Relaxed structures: P212121 KAs(010) on I41/amd ZrSiO4(100)

1 cell of KAs(010) on 2 of ZrSiO4(100), with [100] along [010]; the film is strained by +3.7% and +3.2% in the plane and −2.4% along its normal. The learned potential PET-MAD placed the film on the substrate, for up to three pairs of terminations. DFT then relaxed up to 6 Å on each side of the interface, with the rest of the substrate held and the rest of the film rigid, and the same atoms of each slab alone.

The interface (28 As, 28 K, 96 O, 24 Si and 24 Zr atoms), relaxed in r2SCAN+rVV10:
200
Lattice="0 6.6055 0 -11.9793 0 0 0 0 57.6" pbc="T T F"
O -7.23 3.301 6.772
O -1.24 3.301 6.772
O -6.248 6.604 6.77
O -0.259 6.604 6.77
O -8.592 1.187 7.816
O -2.603 1.187 7.816
O -10.872 2.111 7.815
O -4.883 2.111 7.815
Si -6.021 3.301 7.83
Si -0.032 3.301 7.83
O -10.873 4.492 7.814
O -4.884 4.492 7.814
O -8.594 5.413 7.813
O -2.605 5.413 7.813
Si -7.455 6.603 7.83
Si -1.465 6.603 7.83
Zr -8.914 3.301 7.991
Zr -2.924 3.301 7.991
Zr -10.554 6.603 7.99
Zr -4.564 6.603 7.99
O -6.999 3.302 9.178
O -1.009 3.302 9.178
O -6.476 6.604 9.177
O -0.487 6.604 9.177
O -9.387 3.302 10.028
O -3.398 3.302 10.028
O -10.081 6.604 10.028
O -4.091 6.604 10.028
Zr -6.009 0 11.241
Zr -0.019 0 11.241
O -7.924 1.22 11.248
O -1.935 1.22 11.248
O -11.543 2.082 11.249
O -5.554 2.082 11.249
Si -10.474 3.302 11.245
Zr -7.467 3.303 11.241
Si -4.484 3.302 11.245
Zr -1.478 3.303 11.241
O -11.543 4.522 11.249
O -5.553 4.522 11.249
O -7.923 5.385 11.249
O -1.933 5.385 11.249
Si -8.993 6.604 11.244
Si -3.003 6.604 11.244
O -10.058 0 12.463
O -4.068 0 12.463
O -9.409 3.303 12.463
O -3.419 3.303 12.463
O -6.414 0 13.33
O -0.424 0 13.33
O -7.063 3.303 13.33
O -1.073 3.303 13.33
Zr -10.482 0 14.548
Si -7.487 0 14.548
Zr -4.492 0 14.548
Si -1.497 0 14.548
O -8.56 1.218 14.548
O -2.571 1.218 14.548
O -10.906 2.085 14.548
O -4.917 2.085 14.548
Zr -8.985 3.303 14.548
Si -5.99 3.303 14.548
Zr -2.995 3.303 14.548
Si 0 3.303 14.548
O -10.906 4.521 14.548
O -4.917 4.521 14.548
O -8.56 5.387 14.548
O -2.571 5.387 14.548
O -6.414 0 15.766
O -0.424 0 15.766
O -7.063 3.303 15.766
O -1.073 3.303 15.766
O -10.058 0 16.632
O -4.068 0 16.632
O -9.409 3.303 16.632
O -3.419 3.303 16.632
Si -8.985 0 17.85
Zr -5.99 0 17.85
Si -2.995 0 17.85
Zr 0 0 17.85
O -7.911 1.218 17.85
O -1.922 1.218 17.85
O -11.555 2.085 17.85
O -5.565 2.085 17.85
Si -10.482 3.303 17.85
Zr -7.487 3.303 17.85
Si -4.492 3.303 17.85
Zr -1.497 3.303 17.85
O -11.555 4.521 17.85
O -5.565 4.521 17.85
O -7.911 5.387 17.85
O -1.922 5.387 17.85
O -10.058 0 19.069
O -4.068 0 19.069
O -9.409 3.303 19.069
O -3.419 3.303 19.069
O -6.414 0 19.935
O -0.424 0 19.935
O -7.063 3.303 19.935
O -1.073 3.303 19.935
O -8.549 1.217 21.149
Zr -3.025 3.301 21.134
Si 0.001 3.303 21.142
O -10.916 4.525 21.149
O -2.569 5.381 21.148
Zr -10.46 6.604 21.126
Si -1.505 6.602 21.138
Si -7.468 0.001 21.175
Zr -4.496 0 21.174
O -2.564 1.222 21.153
O -10.919 2.079 21.156
O -4.93 2.085 21.151
Zr -8.984 3.302 21.172
Si -6.012 3.3 21.178
O -4.935 4.52 21.16
O -8.543 5.386 21.154
O -6.401 0.013 22.407
O -7.078 3.288 22.409
O -1.097 3.308 22.354
O -0.415 6.593 22.353
O -10.019 0.001 23.184
O -4.01 0.001 23.236
O -9.476 3.306 23.227
O -3.471 3.285 23.209
Zr -1.555 3.299 24.364
Zr -11.944 6.588 24.358
Si -3.007 0.012 24.538
O -11.631 2.093 24.526
Si -10.487 3.269 24.518
Zr -7.562 3.309 24.543
Si -4.462 3.318 24.526
O -5.554 4.529 24.541
O -7.93 5.371 24.523
Si -9.028 6.572 24.489
Zr -5.918 6.597 24.541
O -7.9 1.16 24.616
O -1.863 1.188 24.554
O -5.594 2.131 24.638
O -11.613 4.471 24.555
O -1.882 5.415 24.557
O -3.259 3.301 25.615
O -10.232 6.581 25.579
O -4.133 0.088 25.667
O -9.37 3.167 25.651
K -8.68 1.059 27.325
K -4.626 2.336 27.637
As -7.652 4.193 27.807
As -5.916 5.917 28.047
As -8.001 2.671 29.828
As -6.253 0.883 30.018
K -11.617 2.36 29.956
K -9.052 5.828 30.229
As -0.249 5.558 30.971
K -5.481 4.282 31.114
K -3.113 0.557 31.341
As -1.952 3.838 31.681
As -11.344 0.514 32.703
K -10.156 3.78 33.037
K -7.652 1.053 33.1
As -1.07 2.272 33.377
As -7.068 4.398 34.217
K -1.648 5.598 34.485
K -4.121 2.822 34.74
As -5.353 6.119 34.916
As -7.956 2.799 35.908
K -9.194 6.122 36.086
K -11.648 2.31 36.334
As -6.248 1.094 36.618
As -0.249 5.577 37.453
K -5.678 4.369 37.727
K -3.207 0.542 37.977
As -1.964 3.85 38.153
As -11.33 0.571 39.148
K -10.112 3.849 39.323
K -7.652 1.053 39.577
As -1.07 2.272 39.853
As -7.068 4.398 40.694
K -1.648 5.598 40.962
K -4.121 2.822 41.217
As -5.353 6.119 41.393
As -7.956 2.799 42.384
K -9.194 6.122 42.562
K -11.648 2.31 42.81
As -6.248 1.094 43.095
As -0.249 5.577 43.93
K -5.678 4.369 44.203
K -3.207 0.542 44.453
As -1.98 3.865 44.637
As -11.409 0.563 45.668
K -7.716 1.159 45.94
K -10.248 3.823 45.98
As -1.142 2.302 46.389
As -7.139 4.58 47.059
K -1.755 5.683 47.422
K -4.336 2.812 47.498
As -5.419 6.231 47.838
As -8.025 2.953 48.693
K -9.248 6.432 48.868
As -6.353 1.263 49.532
K -6.062 4.629 50.588

The strained slab of P212121 KAs(010) alone (28 As and 28 K atoms), relaxed in r2SCAN+rVV10:
56
Lattice="0 6.6055 0 -11.9793 0 0 0 0 38.4" pbc="T T F"
K -7.309 1.227 7.288
As -7.024 4.466 8.317
K -4.108 3.057 9.019
As -5.337 6.156 9.139
As -7.943 2.824 10.023
K -9.013 6 10.387
K -11.506 2.327 10.477
As -6.221 1.168 10.8
As -0.216 5.526 11.486
K -3.102 0.453 11.827
K -5.676 4.397 11.917
As -1.951 3.786 12.152
As -11.401 0.49 13.254
K -10.231 3.79 13.549
K -7.754 0.991 13.643
As -1.172 2.21 13.919
As -7.169 4.336 14.76
K -1.749 5.536 15.028
K -4.222 2.76 15.283
As -5.454 6.057 15.459
As -8.057 2.737 16.45
K -9.296 6.06 16.628
K -11.749 2.248 16.877
As -6.349 1.032 17.161
As -0.351 5.515 17.996
K -5.779 4.307 18.269
K -3.308 0.48 18.519
As -2.066 3.788 18.695
As -11.432 0.509 19.691
K -10.214 3.787 19.866
K -7.754 0.991 20.12
As -1.172 2.21 20.396
As -7.169 4.336 21.236
K -1.749 5.536 21.504
K -4.222 2.76 21.759
As -5.454 6.057 21.936
As -8.057 2.737 22.927
K -9.296 6.06 23.105
K -11.749 2.248 23.353
As -6.349 1.032 23.637
As -0.351 5.515 24.472
K -5.779 4.307 24.746
K -3.308 0.48 24.996
As -2.081 3.803 25.18
As -11.51 0.501 26.211
K -7.818 1.097 26.482
K -10.35 3.761 26.523
As -1.243 2.24 26.932
As -7.24 4.519 27.601
K -4.438 2.75 28.041
K -1.856 5.621 27.964
As -5.521 6.169 28.381
As -8.126 2.891 29.235
K -9.35 6.37 29.41
As -6.455 1.201 30.075
K -6.163 4.567 31.131
